Relaxed surfaces of CaNi4O8 (R-3m)

Miller indices refer to the conventional cell with roughly a = 5.7 Å, c = 16.7 Å. A slab's termination, or an adsorbate's site, needn't be the most stable one. Unless it was free, the lattice is the bulk crystal's, which may come from another functional.

A (0001) slab (8 Ca, 32 Ni and 64 O atoms, net moment 2 μB), relaxed in r2SCAN+U:
104
Lattice="5.6616 9.8063 0 -5.6616 9.8063 0 0 0 26.1842" pbc="T T F"
Ca -0.007 0.13 6.558
Ca -0.001 9.902 6.615
O -0.002 8.27 8.038
O -0.006 18.134 7.988
O -0.004 3.269 8.088
O -1.548 5.682 8.052
O 1.541 5.684 8.055
O -2.859 8.206 8.065
O 2.85 8.206 8.073
O -4.308 10.616 8.055
O -1.353 10.562 8.1
O 1.345 10.562 8.107
O 4.297 10.614 8.058
O -2.801 13.195 8.088
O -0.003 13.218 8.068
O 2.794 13.194 8.088
O -1.396 15.541 8.1
O 1.386 15.54 8.097
Ni -1.446 4.115 9.022
Ni 1.437 4.115 9.023
Ni -2.862 6.536 9.004
Ni -0.004 6.508 9.025
Ni 2.854 6.536 9.009
Ni -4.25 9.01 9.037
Ni 4.241 9.009 9.043
Ni -1.398 13.935 9.049
Ni 1.391 13.935 9.049
Ni -0.004 1.689 9.077
Ni -1.428 8.96 9.074
Ni 1.419 8.959 9.081
Ni -2.815 11.492 9.121
Ni -0.003 11.472 9.13
Ni 2.808 11.491 9.125
Ni -0.004 16.36 9.053
O -0.003 0.017 9.998
O -0.005 4.816 10.022
O -2.83 4.944 9.981
O 2.823 4.944 9.983
O -4.252 7.416 9.984
O -1.539 7.376 10.013
O 1.531 7.375 10.022
O 4.245 7.416 9.991
O -1.314 2.529 10.061
O 1.304 2.528 10.06
O -0.007 9.619 10.085
O -2.848 9.673 10.057
O 2.84 9.669 10.068
O -1.327 12.385 10.088
O 1.323 12.387 10.091
O -0.003 14.657 10.086
Ca 0 3.361 11.829
Ca -2.83 8.104 11.845
Ca -0.008 13.144 11.84
Ca 2.827 8.078 11.857
O -0.017 1.772 13.616
O -2.835 6.591 13.6
O -4.159 8.863 13.599
O -1.51 8.863 13.597
O 1.52 8.912 13.624
O 4.138 8.913 13.625
O -2.833 11.628 13.599
O 0.01 11.573 13.626
O -1.419 4.025 13.693
O 1.295 4.066 13.665
O 0.001 6.499 13.702
O 2.829 6.626 13.663
O 2.827 11.424 13.686
O 1.412 13.831 13.7
O -1.301 13.871 13.673
O -0.007 16.304 13.706
Ni 1.404 2.481 14.605
Ni -1.44 7.313 14.636
Ni -2.835 9.774 14.555
Ni -0.02 9.755 14.562
Ni 2.828 9.752 14.607
Ni 1.411 12.237 14.646
Ni 4.244 12.238 14.641
Ni -1.411 12.286 14.61
Ni 2.828 14.694 14.63
Ni 1.432 17.119 14.638
Ni 0.013 19.563 14.561
Ni -0.03 4.905 14.676
Ni 2.827 4.932 14.661
Ni 1.387 7.326 14.662
Ni 0.023 14.711 14.682
Ni -1.393 17.133 14.664
O -0.029 3.234 15.613
O -1.441 5.706 15.585
O 1.284 5.758 15.63
O -2.834 8.029 15.618
O -0.036 8.053 15.596
O 2.827 8.173 15.597
O 1.47 10.631 15.629
O 4.187 10.634 15.627
O -4.185 10.685 15.58
O -1.486 10.681 15.581
O -2.835 12.975 15.648
O 0.021 13.039 15.62
O 1.436 15.514 15.588
O -1.292 15.565 15.634
O 0.03 17.86 15.599
O 2.829 12.919 15.696
Ca -2.837 11.342 17.07
Ca 2.83 11.313 17.126

A (0001) slab with N added as an adsorbate (4 Ca, 1 N, 16 Ni and 32 O atoms, net moment 1.7 μB), relaxed in RPBE with the first 35 atoms held:
53
Lattice="5.7979 0 0 0 10.0408 0 0 0 26.3243" pbc="T T F"
Ca 0 0.118 6.589
O 0 8.507 7.991
O 1.4 0.855 8.061
O 4.398 0.855 8.061
O 2.899 8.377 8.057
O 0 3.373 8.152
O 2.899 3.456 8.171
O 1.433 5.85 8.163
O 4.365 5.85 8.163
Ni 2.899 6.705 9.044
Ni 1.454 9.225 9.048
Ni 4.344 9.225 9.048
Ni 0 1.724 9.117
Ni 2.899 1.737 9.149
Ni 1.446 4.216 9.118
Ni 4.352 4.216 9.118
Ni 0 6.693 9.111
O 0 0.026 10.03
O 1.473 7.588 10.021
O 4.325 7.588 10.021
O 1.364 2.576 10.13
O 4.434 2.576 10.13
O 2.899 5.07 10.056
O 2.899 9.944 10.063
O 0 4.93 10.159
Ca 0 3.352 11.944
Ca 2.899 8.354 11.881
O 2.899 6.776 13.665
O 1.535 9.129 13.694
O 4.263 9.129 13.694
O 2.899 1.638 13.795
O 0 1.762 13.761
O 1.426 4.117 13.803
O 4.372 4.117 13.803
O 0 6.635 13.768
Ni 2.899 5.005 14.719
Ni 1.454 7.491 14.702
Ni 4.344 7.491 14.702
Ni 0 9.978 14.689
Ni 2.899 9.988 14.711
Ni 1.453 2.474 14.777
Ni 4.345 2.474 14.777
Ni 0 4.998 14.776
O 0 8.269 15.639
O 1.507 0.811 15.742
O 4.291 0.811 15.742
O 0 3.312 15.745
O 1.466 5.855 15.653
O 4.332 5.855 15.653
O 2.899 8.334 15.661
O 2.899 3.183 15.817
Ca 2.899 1.533 17.391
N 2.899 1.573 19.842

A (0001) slab with N added as an adsorbate (4 Ca, 1 N, 16 Ni and 32 O atoms, net moment 0.8 μB), relaxed in RPBE with the first 35 atoms held:
53
Lattice="5.7979 0 0 0 10.0408 0 0 0 26.3243" pbc="T T F"
Ca 0 0.118 6.589
O 0 8.507 7.991
O 1.4 0.855 8.061
O 4.398 0.855 8.061
O 2.899 8.377 8.057
O 0 3.373 8.152
O 2.899 3.456 8.171
O 1.433 5.85 8.163
O 4.365 5.85 8.163
Ni 2.899 6.705 9.044
Ni 1.454 9.225 9.048
Ni 4.344 9.225 9.048
Ni 0 1.724 9.117
Ni 2.899 1.737 9.149
Ni 1.446 4.216 9.118
Ni 4.352 4.216 9.118
Ni 0 6.693 9.111
O 0 0.026 10.03
O 1.473 7.588 10.021
O 4.325 7.588 10.021
O 1.364 2.576 10.13
O 4.434 2.576 10.13
O 2.899 5.07 10.056
O 2.899 9.944 10.063
O 0 4.93 10.159
Ca 0 3.352 11.944
Ca 2.899 8.354 11.881
O 2.899 6.776 13.665
O 1.535 9.129 13.694
O 4.263 9.129 13.694
O 2.899 1.638 13.795
O 0 1.762 13.761
O 1.426 4.117 13.803
O 4.372 4.117 13.803
O 0 6.635 13.768
Ni 0.001 10.011 14.59
Ni 2.898 4.978 14.714
Ni 1.527 7.483 14.677
Ni 4.273 7.474 14.672
Ni 2.898 9.939 14.689
Ni 1.453 2.465 14.773
Ni 4.343 2.462 14.779
Ni 0 5.017 14.774
O 1.501 5.865 15.645
O 4.296 5.863 15.642
O 1.5 0.781 15.741
O 4.286 0.764 15.764
O 2.896 3.167 15.838
O 0 3.319 15.754
O 0.005 8.198 15.903
Ca 2.875 1.472 17.24
N 5.72 8.441 17.267
O 0.991 8.64 17.8

A (02-21) slab (10 Ca, 40 Ni and 80 O atoms, net moment 8 μB), relaxed in r2SCAN+U:
130
Lattice="11.3233 0 0 -2.8308 11.2832 0 0 0 27.1485" pbc="T T F"
O 4.272 9.134 7.908
O -1.449 9.202 8.036
O 7.136 9.2 8.018
O 1.408 9.271 8.022
O 5.676 3.714 8.112
O 0.023 3.828 8.132
O 2.877 3.777 8.137
O 8.479 3.793 8.136
Ni 8.493 8.166 8.698
Ni -0.002 8.299 8.739
Ni 5.666 8.281 8.702
Ni 2.862 8.383 8.734
Ni 1.44 2.826 8.763
Ni 4.264 2.76 8.794
Ni 7.086 2.786 8.805
Ni 9.917 2.835 8.757
Ca 8.473 10.812 8.923
O 0.013 1.692 9.213
O 2.821 1.697 9.444
O 8.534 1.715 9.434
O -1.385 7.182 9.44
O 7.07 7.171 9.442
O 1.44 7.261 9.425
O 4.224 7.256 9.419
O 5.684 1.718 9.466
Ca 2.853 5.323 9.898
Ca 8.51 5.312 9.937
O 1.547 3.535 10.585
O 4.184 3.495 10.634
O 7.19 3.542 10.597
O 9.822 3.538 10.588
O 2.832 9.049 10.616
O 0.002 9.066 10.585
O 5.673 9.056 10.578
O 8.496 9.055 10.561
Ni 0.014 2.387 11.155
Ni 2.834 2.356 11.193
Ni 5.662 2.384 11.176
Ni 8.51 2.385 11.175
Ni -1.402 7.969 11.16
Ni 1.418 7.969 11.162
Ni 4.253 7.973 11.158
Ni 7.072 7.967 11.155
O 2.834 6.875 11.68
O 8.501 6.884 11.69
O 9.816 1.211 11.84
O 7.134 1.264 11.819
O -0.009 6.895 11.815
O 5.675 6.896 11.813
O 1.512 1.194 11.86
O 4.157 1.203 11.864
Ca 5.6 10.612 12.341
Ca 0.049 10.595 12.385
O -1.317 8.701 12.869
O 1.321 8.69 12.879
O 4.343 8.694 12.873
O 6.978 8.707 12.866
O 2.824 2.997 12.976
O 5.64 3.018 12.952
O 8.501 3.024 12.958
O 0.021 3.009 13.057
Ni 1.413 1.913 13.59
Ni 4.246 1.933 13.574
Ni 9.908 1.933 13.574
Ni 7.08 1.953 13.558
Ni -0.004 7.57 13.577
Ni 2.831 7.575 13.574
Ni 5.665 7.579 13.571
Ni 8.492 7.575 13.574
O 8.471 0.857 14.091
O -0.009 0.842 14.19
O 2.852 0.848 14.196
O 5.669 0.869 14.172
O -1.317 6.442 14.283
O 6.979 6.448 14.279
O 1.319 6.455 14.275
O 4.34 6.459 14.27
Ca 0.061 4.537 14.808
Ca 5.613 4.555 14.764
O 1.358 2.602 15.329
O 4.336 2.663 15.284
O 6.98 2.672 15.289
O 10 2.655 15.308
O -0.013 8.253 15.336
O 5.67 8.254 15.333
O 2.827 8.274 15.468
O 8.484 8.265 15.459
Ni -0.017 1.481 15.974
Ni 2.83 1.482 15.972
Ni 5.659 1.51 15.956
Ni 8.478 1.479 15.993
Ni -1.41 7.182 15.994
Ni 1.408 7.177 15.991
Ni 4.243 7.18 15.987
Ni 7.064 7.18 15.989
O 4.308 0.371 16.514
O 2.829 6.1 16.532
O 1.303 0.324 16.552
O 6.946 0.331 16.564
O 9.994 0.328 16.561
O -0.011 6.093 16.571
O 5.66 6.083 16.564
O 8.488 6.094 16.587
Ca 8.475 9.837 17.211
Ca 2.809 9.826 17.25
O 2.809 2.148 17.682
O -0.041 2.151 17.714
O 5.672 2.169 17.705
O 1.437 7.893 17.73
O 4.222 7.888 17.723
O -1.409 7.978 17.706
O 7.047 7.967 17.708
O 8.479 2.174 17.936
Ca 8.512 4.337 18.225
Ni 1.406 1.08 18.343
Ni 7.053 1.04 18.385
Ni 9.899 1.031 18.392
Ni 4.228 1.106 18.354
Ni 2.8 6.766 18.414
Ni 5.664 6.85 18.409
Ni -0.004 6.868 18.446
Ni 8.492 6.983 18.45
O 8.469 0.038 19.017
O 0.014 0.073 19.013
O 5.615 0.089 19.012
O 2.816 0.152 19.036
O -1.475 5.949 19.13
O 4.254 5.878 19.126
O 7.111 5.947 19.113
O 1.39 6.016 19.241

A (01-15) slab (8 Ca, 32 Ni and 64 O atoms), relaxed in r2SCAN+U with the first 38 atoms held:
104
Lattice="10.2933 0 0 -3.1141 10.8867 0 0 0 26.0824" pbc="T T F"
O 6.335 4.756 11.568
O 4.778 10.2 11.568
O 7.054 2.018 11.666
O 5.496 7.461 11.666
Ca 3.459 0.99 11.989
Ni 8.606 0.99 11.989
Ni 7.827 3.711 11.989
Ca 1.902 6.433 11.989
Ni 7.049 6.433 11.989
Ni 6.27 9.155 11.989
O 8.601 5.405 12.311
O 7.044 10.848 12.311
O 9.32 2.666 12.41
O 7.763 8.109 12.41
O 5.403 0.17 13.041
O 4.676 2.713 13.041
O 3.846 5.613 13.041
O 3.119 8.157 13.041
Ni 6.27 1.794 13.372
Ni 5.492 4.515 13.372
Ni 4.713 7.237 13.372
Ni 3.935 9.959 13.372
O 7.865 0.874 13.702
O 7.137 3.417 13.702
O 6.308 6.317 13.702
O 5.58 8.861 13.702
O 3.221 0.921 14.333
O 1.664 6.365 14.333
O 2.382 3.626 14.432
O 0.825 9.069 14.432
Ni 3.935 2.598 14.754
Ca 9.082 2.598 14.754
Ni 3.156 5.319 14.754
Ni 2.378 8.041 14.754
Ca 7.524 8.041 14.754
Ni 1.599 10.763 14.754
O 5.487 1.57 15.077
O 3.93 7.013 15.077
O 3.102 2.303 7.677
O 1.545 7.746 7.677
Ni 4.871 1.359 8.14
Ni 3.982 3.87 8.098
Ni 3.314 6.802 8.14
Ni 2.425 9.313 8.098
O 6.232 0.089 8.24
O 5.611 3.096 8.163
O 4.675 5.533 8.24
O 4.054 8.539 8.163
O 1.443 0.364 8.98
O 0.679 3.083 9.022
O -0.114 5.807 8.98
O -0.878 8.526 9.022
Ca 6.565 4.846 9.166
Ca 5.008 10.289 9.166
Ni 2.24 2.054 9.301
Ni 1.415 4.765 9.349
Ni 0.683 7.497 9.301
Ni -0.142 10.208 9.349
O 3.741 0.991 9.703
O 2.927 3.763 9.667
O 2.184 6.434 9.703
O 1.37 9.206 9.667
O 9.394 1.174 10.291
O 8.514 3.993 10.283
O 7.837 6.617 10.291
O 6.957 9.436 10.283
Ni 0.653 0.163 10.648
Ni -0.904 5.606 10.648
Ni -0.107 2.896 10.698
Ni -1.664 8.339 10.698
O 1.511 1.757 11.04
O -0.046 7.2 11.04
O 0.567 4.618 11.145
O -0.99 10.062 11.145
O 4.649 4.274 15.151
O 3.092 9.718 15.151
O 0.807 1.807 15.604
O 0.084 4.336 15.605
O -0.75 7.251 15.604
O -1.473 9.78 15.605
Ni 2.321 0.664 16.06
Ni 1.59 3.399 16.104
Ni 0.764 6.107 16.06
Ni 0.033 8.843 16.104
O 3.209 2.464 16.482
O 2.47 5.049 16.482
O 1.652 7.907 16.482
O 0.913 10.492 16.482
O 7.842 5.187 17.033
O 6.285 10.631 17.033
O 8.742 2.501 17.138
O 7.185 7.944 17.138
Ca 4.549 4.246 17.317
Ca 2.992 9.689 17.317
Ni -0.055 1.481 17.402
Ni -0.82 4.158 17.402
Ni -1.612 6.924 17.402
Ni -2.377 9.601 17.402
O 1.475 0.422 17.709
O 6.686 4.857 17.692
O -0.082 5.865 17.709
O 5.129 10.3 17.692
O 0.79 3.171 17.753
O -0.767 8.614 17.753

A (11-29) slab (8 Ca, 32 Ni and 64 O atoms, net moment 4 μB), relaxed in r2SCAN+U with the first 37 atoms held:
104
Lattice="9.8063 0 0 -1.6344 10.1628 0 0 0 27.3572" pbc="T T F"
Ca 6.538 1.665 11.4
O 4.903 5.043 11.415
Ni 0.817 6.746 11.4
Ni 5.72 6.746 11.4
O 0.107 5.017 11.454
O -0.764 9.581 12.073
O 2.398 6.123 12.18
Ni 3.269 7.929 12.178
Ni 8.172 7.929 12.178
O 4.139 9.736 12.175
O 7.301 6.278 12.282
O 3.269 0.653 12.94
O 8.065 0.678 12.901
Ca 1.634 4.031 12.955
O 0 7.408 12.97
O 5.01 7.383 13.009
Ni 0.817 9.112 12.955
Ni 5.72 9.112 12.955
O 5.774 1.784 13.628
Ni 0 0.132 13.732
Ni 4.903 0.132 13.732
O 0.871 1.939 13.73
O 7.301 8.488 13.735
O 2.398 8.643 13.837
Ni 2.452 1.315 14.51
Ni 7.355 1.315 14.51
O 3.162 3.044 14.456
O 8.172 3.019 14.495
Ca 6.538 6.396 14.51
O 4.903 9.774 14.525
O 0.107 9.748 14.564
O 0.871 4.149 15.183
O 4.032 0.691 15.29
Ni 0 2.498 15.287
Ni 4.903 2.498 15.287
O 5.774 4.304 15.284
O 8.936 0.846 15.392
O 4.241 2.227 7.557
O 8.952 2.571 7.591
Ni 8.275 0.733 7.81
O 5.598 0.114 7.945
O 0.191 0.234 8.109
Ni 3.767 0.555 8.095
Ni 0.774 1.97 8.285
O 1.559 3.69 8.307
Ni 5.86 1.922 8.362
O 6.546 3.697 8.36
O 1.619 9.07 8.37
Ca 3.481 8.059 8.538
O 2.361 1.352 9.015
Ni 3.281 3.161 8.989
O 8.958 4.887 9.135
O 4.13 4.965 9.065
Ni 8.181 3.199 9.154
O 7.401 1.503 9.288
Ca -0.132 9.445 9.715
Ni 0.812 4.379 9.844
O 1.673 6.121 9.822
Ni 5.72 4.363 9.875
O 6.522 6.059 9.862
O 4.94 2.679 10.01
O -0.03 2.755 10.007
O 4.152 7.209 10.522
Ni 3.28 5.544 10.613
O -0.776 7.342 10.632
O 7.268 3.752 10.72
O 2.419 3.897 10.688
Ni 8.169 5.527 10.702
O 1.517 8.472 11.343
O 6.54 8.459 11.385
O 3.338 5.363 16.022
O 8.172 5.357 15.972
Ca 1.729 8.675 15.969
O 1.65 1.971 16.104
O 6.629 1.954 16.11
Ni 2.475 3.713 16.068
Ni 7.37 3.673 16.065
O 1.031 6.645 16.588
O 5.808 6.492 16.679
O 8.942 3.036 16.844
Ni 0.052 4.908 16.763
Ni 4.929 4.861 16.866
O 3.991 3.203 16.974
Ca 7.934 0.769 17.549
O 8.183 7.733 17.484
O 3.353 7.806 17.487
O 6.579 4.326 17.619
O 1.687 4.406 17.603
Ni 7.395 6.049 17.573
Ni 2.519 6.121 17.56
O 0.686 9.083 18.024
Ca 2.549 1.322 18.247
Ni 0.032 7.319 18.161
O -0.738 5.616 18.313
Ni 4.979 7.308 18.292
O 4.129 5.604 18.38
O 5.66 8.998 18.438
O 0.178 0.87 18.765
Ni 2.277 8.697 18.881
O 4.272 0.226 18.999
O 1.655 6.878 19.024
O 6.546 6.658 19.091
Ni 7.348 8.422 19.099
O -1.451 10.002 19.612

A (01-15) slab (8 Ca, 32 Ni and 64 O atoms, net moment 4 μB), relaxed in r2SCAN+U with the first 40 atoms held:
104
Lattice="5.6616 0 0 0 19.7928 0 0 0 26.0824" pbc="T T F"
O 2.831 7.399 11.238
O 0 17.295 11.238
O 0 7.336 11.336
O 2.831 17.233 11.336
Ca 0 3.598 11.658
Ni 1.415 8.546 11.658
Ni 4.246 8.546 11.658
Ca 2.831 13.494 11.658
Ni 1.415 18.443 11.658
Ni 4.246 18.443 11.658
O 2.831 9.756 11.981
O 0 19.652 11.981
O 0 9.694 12.079
O 2.831 19.59 12.079
O 1.323 5.242 12.711
O 4.339 5.242 12.711
O 1.508 15.138 12.711
O 4.154 15.138 12.711
Ni 0 6.522 13.041
Ni 2.831 6.522 13.041
Ni 0 16.418 13.041
Ni 2.831 16.418 13.041
O 1.323 7.802 13.372
O 4.339 7.802 13.372
O 1.508 17.698 13.372
O 4.154 17.698 13.372
O 0 3.35 14.003
O 2.831 13.246 14.003
O 2.831 3.288 14.102
O 0 13.184 14.102
Ni 1.415 4.498 14.424
Ni 4.246 4.498 14.424
Ca 0 9.446 14.424
Ni 1.415 14.394 14.424
Ni 4.246 14.394 14.424
Ca 2.831 19.342 14.424
O 0 5.707 14.746
O 2.831 15.604 14.746
O 2.831 5.645 14.845
O 0 15.541 14.845
O 0.63 17.069 6.707
O 5.032 17.069 6.707
Ni 2.831 5.244 7.754
O 1.482 6.437 7.936
O 4.179 6.437 7.936
O 0 1.397 8.612
O 2.831 1.442 8.581
Ni 0 5.699 8.627
O 2.831 11.447 8.708
Ca 2.831 8.005 8.765
O 0 11.47 8.753
Ni 1.412 2.626 8.866
Ni 4.25 2.626 8.866
O 2.831 3.814 8.905
Ni 1.409 12.689 9.028
Ni 4.252 12.689 9.028
Ca 0 17.545 9.018
O 0 3.87 9.149
O 0 13.88 9.117
O 2.831 13.848 9.296
O 1.344 19.165 9.937
O 4.318 19.165 9.937
O 1.461 9.378 9.981
O 4.2 9.378 9.981
Ni 0 0.664 10.303
Ni 2.831 0.697 10.33
Ni 2.831 10.632 10.36
Ni 0 10.657 10.409
O 1.306 1.886 10.734
O 4.356 1.886 10.734
O 1.505 11.81 10.842
O 4.156 11.81 10.842
O 1.326 11.13 15.241
O 4.336 11.13 15.241
O 1.525 1.261 15.348
O 4.137 1.261 15.348
Ni 0 12.308 15.722
Ni 2.831 12.283 15.674
Ni 0 2.451 15.752
Ni 2.831 2.483 15.78
O 1.487 3.776 16.145
O 4.175 3.776 16.145
O 1.37 13.562 16.101
O 4.292 13.562 16.101
O 0 9.092 16.787
O 2.831 19.071 16.934
O 2.831 9.06 16.965
Ca 2.831 5.396 17.064
Ni 1.421 10.251 17.054
Ni 4.24 10.251 17.054
Ni 1.419 0.521 17.217
Ni 4.243 0.521 17.217
O 0 19.126 17.177
O 2.831 11.47 17.33
Ca 0 14.935 17.318
O 0 11.493 17.375
O 0 1.706 17.502
O 2.831 1.75 17.471
Ni 2.831 17.241 17.456
O 1.349 16.504 18.146
O 4.313 16.504 18.146
Ni 0 17.696 18.329
O 2.201 5.871 19.375
O 3.461 5.871 19.375

A (02-21) slab (10 Ca, 40 Ni and 80 O atoms), relaxed in r2SCAN+U with the first 52 atoms held:
130
Lattice="11.3233 0 0 -2.8308 11.2832 0 0 0 26.6531" pbc="T T F"
Ni 0 1.578 11.149
Ni 2.831 1.578 11.149
Ni 5.662 1.578 11.149
Ni 8.492 1.578 11.149
Ni -1.415 7.219 11.149
Ni 1.415 7.219 11.149
Ni 4.246 7.219 11.149
Ni 7.077 7.219 11.149
O 0 6.132 11.707
O 5.662 6.132 11.707
O 2.831 6.163 11.82
O 8.492 6.163 11.82
O 1.323 0.468 11.866
O 4.339 0.468 11.866
O 6.984 0.468 11.866
O 10.001 0.468 11.866
Ca 2.831 9.863 12.361
Ca 8.492 9.863 12.361
O 0 2.28 12.903
O 5.662 2.28 12.903
O -1.508 7.975 12.857
O 1.508 7.975 12.857
O 4.154 7.975 12.857
O 7.17 7.975 12.857
O 2.831 2.31 13.016
O 8.492 2.31 13.016
Ni 1.415 1.223 13.574
Ni 4.246 1.223 13.574
Ni 7.077 1.223 13.574
Ni 9.908 1.223 13.574
Ni 0 6.864 13.574
Ni 2.831 6.864 13.574
Ni 5.662 6.864 13.574
Ni 8.492 6.864 13.574
O 0 0.136 14.133
O 5.662 0.136 14.133
O 2.831 0.166 14.245
O 8.492 0.166 14.245
O 1.508 5.754 14.292
O 4.154 5.754 14.292
O 7.17 5.754 14.292
O 9.815 5.754 14.292
Ca 2.831 3.866 14.787
Ca 8.492 3.866 14.787
O 1.508 1.978 15.283
O 4.154 1.978 15.283
O 7.17 1.978 15.283
O 9.815 1.978 15.283
O 2.831 7.566 15.329
O 8.492 7.566 15.329
O 0 7.596 15.441
O 5.662 7.596 15.441
O -1.394 8.352 7.911
O 4.268 8.352 7.911
O 2.852 3.033 8.084
O 8.514 3.033 8.084
O 0.016 3.058 8.119
O 5.678 3.058 8.119
O 1.237 8.617 8.123
O 6.899 8.617 8.123
Ni 4.271 2.048 8.723
Ni 9.933 2.048 8.723
Ni 1.432 2.069 8.734
Ni 7.094 2.069 8.734
Ni -0.038 7.416 8.702
Ni 5.623 7.416 8.702
Ni 2.744 7.72 8.696
Ni 8.406 7.72 8.696
Ca -0.299 10.074 8.969
Ca 5.363 10.074 8.969
O 2.85 0.917 9.18
O 8.511 0.917 9.18
O 0.034 0.903 9.378
O 5.696 0.903 9.378
O 1.386 6.425 9.43
O 7.048 6.425 9.43
O -1.413 6.404 9.463
O 4.248 6.404 9.463
Ca -0.009 4.539 9.95
Ca 5.652 4.539 9.95
O 1.315 2.729 10.548
O 4.352 2.721 10.539
O 6.977 2.729 10.548
O 10.014 2.721 10.539
O -0.016 8.306 10.554
O 2.841 8.33 10.563
O 5.646 8.306 10.554
O 8.503 8.33 10.563
Ni 0.004 0.807 15.942
Ni 5.666 0.807 15.942
Ni 2.835 0.842 15.963
Ni 8.496 0.842 15.963
Ni -1.417 6.501 15.993
Ni 1.416 6.505 15.995
Ni 4.245 6.501 15.993
Ni 7.078 6.505 15.995
O -1.316 10.966 16.532
O 1.332 10.973 16.526
O 4.346 10.966 16.532
O 6.994 10.973 16.526
O 0.005 5.438 16.557
O 2.828 5.425 16.594
O 5.667 5.438 16.557
O 8.489 5.425 16.594
Ca 0.016 9.172 17.234
Ca 5.677 9.172 17.234
O 0.007 1.501 17.643
O 5.669 1.501 17.643
O 2.836 1.537 17.673
O 8.497 1.537 17.673
O -1.393 7.251 17.715
O 1.39 7.254 17.707
O 4.269 7.251 17.715
O 7.051 7.254 17.707
Ni 1.422 0.469 18.335
Ni 4.251 0.473 18.339
Ni 7.083 0.469 18.335
Ni 9.913 0.473 18.339
Ni -0.016 6.156 18.436
Ni 5.646 6.156 18.436
Ni 2.842 6.229 18.457
Ni 8.504 6.229 18.457
O 0.007 10.784 18.999
O 2.837 10.799 19.022
O 5.668 10.784 18.999
O 8.499 10.799 19.022
O 1.405 5.411 19.293
O 4.248 5.414 19.268
O 7.067 5.411 19.293
O 9.91 5.414 19.268

A (10-11) slab (4 Ca, 16 Ni and 32 O atoms, net moment 2.1 μB), relaxed in r2SCAN+U with the first 30 atoms held:
52
Lattice="5.6616 0 0 2.8308 5.8164 0 0 0 33.6555" pbc="T T F"
O 4.339 4.265 12.029
O 6.984 4.265 12.029
O 2.831 0.528 12.216
O 5.662 0.602 12.305
Ca 5.662 2.755 13.266
Ni 4.246 5.664 13.266
Ni 7.077 5.664 13.266
O 5.662 4.909 14.227
O 2.831 4.983 14.317
O 1.323 1.246 14.504
O 4.339 1.246 14.504
Ni 2.831 0.536 15.619
Ni 5.662 0.536 15.619
O 4.154 5.643 16.734
O 7.17 5.643 16.734
O 5.662 1.906 16.921
O 2.831 1.98 17.011
Ni 1.415 1.225 17.972
Ni 4.246 1.225 17.972
Ca 2.831 4.133 17.972
O 5.662 0.47 18.933
O 2.831 0.544 19.023
O 1.508 2.624 19.21
O 4.154 2.624 19.21
Ni 2.831 1.914 20.325
Ni 5.662 1.914 20.325
O 1.508 1.204 21.44
O 4.154 1.204 21.44
O 2.831 3.283 21.627
O 5.662 3.358 21.716
O 2.831 5.378 7.538
O 5.662 5.442 7.561
Ni 4.247 4.654 8.453
Ni 7.076 4.654 8.453
Ca 2.831 1.51 8.898
O 2.831 3.701 9.256
O 5.662 3.8 9.445
O 1.496 0.062 9.961
O 4.166 0.062 9.961
Ni 2.831 4.989 10.9
Ni 5.662 5.023 10.909
Ni 1.417 2.595 22.676
Ni 4.244 2.595 22.676
Ca 5.662 5.51 22.679
O 5.662 1.872 23.647
O 2.831 1.857 23.662
O 4.261 3.996 23.919
O 7.063 3.996 23.919
Ni 5.662 3.318 25.031
Ni 2.831 3.356 25.034
O 1.451 2.947 26.108
O 4.211 2.947 26.108

A (0 1 -1 11) slab (8 Ca, 32 Ni and 64 O atoms, net moment 4 μB), relaxed in r2SCAN+U with the first 46 atoms held:
104
Lattice="5.6616 0 0 2.8308 18.8248 0 0 0 28.0701" pbc="T T F"
O 4.339 17.657 11.837
O 6.984 17.657 11.837
Ca 5.662 4.777 11.872
O 4.154 10.722 11.907
O 7.17 10.722 11.907
Ni 4.246 14.189 11.872
Ni 7.077 14.189 11.872
O 5.662 15.251 12.535
O 2.831 8.534 12.586
Ni 2.831 11.848 12.599
Ni 5.662 11.848 12.599
O 2.831 15.163 12.611
O 5.662 8.445 12.662
Ca 2.831 0.094 13.326
Ni 4.246 9.507 13.326
Ni 7.077 9.507 13.326
O 4.154 12.975 13.291
O 7.17 12.975 13.291
O 1.323 6.039 13.361
O 4.339 6.039 13.361
O 5.662 3.851 14.04
O 2.831 10.568 13.989
O 2.831 3.762 14.116
Ni 2.831 7.165 14.053
Ni 5.662 7.165 14.053
O 5.662 10.48 14.065
O 1.323 8.292 14.744
O 4.339 8.292 14.744
O 1.508 1.356 14.815
O 4.154 1.356 14.815
Ni 1.415 4.824 14.78
Ni 4.246 4.824 14.78
Ca 2.831 14.237 14.78
O 5.662 5.886 15.443
Ni 2.831 2.483 15.507
Ni 5.662 2.483 15.507
O 2.831 5.797 15.519
O 5.662 17.993 15.494
O 2.831 17.905 15.57
Ni 1.415 0.142 16.233
Ni 4.246 0.142 16.233
O 1.508 3.609 16.198
O 4.154 3.609 16.198
Ca 5.662 9.554 16.233
O 4.154 15.499 16.269
O 7.17 15.499 16.269
Ca 5.662 0.369 7.84
O 2.831 3.827 8.494
O 5.662 3.758 8.487
O 1.364 1.414 9.053
O 4.298 1.414 9.053
Ni 1.426 4.905 9.124
Ni 4.235 4.905 9.124
Ca 5.662 14.244 9.28
O 2.831 6.079 9.452
O 2.831 17.954 9.622
O 5.662 17.994 9.603
O 5.662 5.935 9.719
Ni 2.831 2.54 9.842
Ni 5.662 2.496 9.834
Ni 1.427 0.1 10.43
Ni 4.234 0.1 10.43
O 4.302 15.406 10.392
O 7.021 15.406 10.392
O 1.328 3.475 10.611
O 4.334 3.475 10.611
Ca 2.831 9.322 10.683
O 2.831 13.204 11.099
O 5.662 13.187 11.108
Ni 5.662 16.568 11.098
O 2.831 1.102 11.15
O 5.662 1.093 11.162
Ni 2.831 16.558 11.164
O 5.662 1.144 16.897
O 2.831 1.214 16.888
O 5.662 13.223 17.008
O 2.831 13.272 16.958
Ni 2.831 16.622 16.965
Ni 5.662 16.627 17.01
O 4.183 17.72 17.598
O 7.14 17.72 17.598
Ca 2.831 4.96 17.733
O 4.314 10.845 17.673
O 7.01 10.845 17.673
Ni 4.248 14.263 17.688
Ni 7.075 14.263 17.688
O 2.831 8.593 18.273
O 5.662 8.585 18.254
O 2.831 15.33 18.338
Ni 5.662 11.925 18.391
O 5.662 15.258 18.353
Ni 2.831 11.932 18.489
Ni 4.249 9.543 19.037
Ni 7.074 9.543 19.037
O 1.45 6.094 19.118
O 4.212 6.094 19.118
O 4.315 13.019 19.052
O 7.008 13.019 19.052
Ni 5.662 7.14 19.631
Ni 2.831 7.2 19.663
O 5.662 10.596 19.726
O 2.831 10.493 19.768
O 1.393 8.216 20.331
O 4.268 8.216 20.331
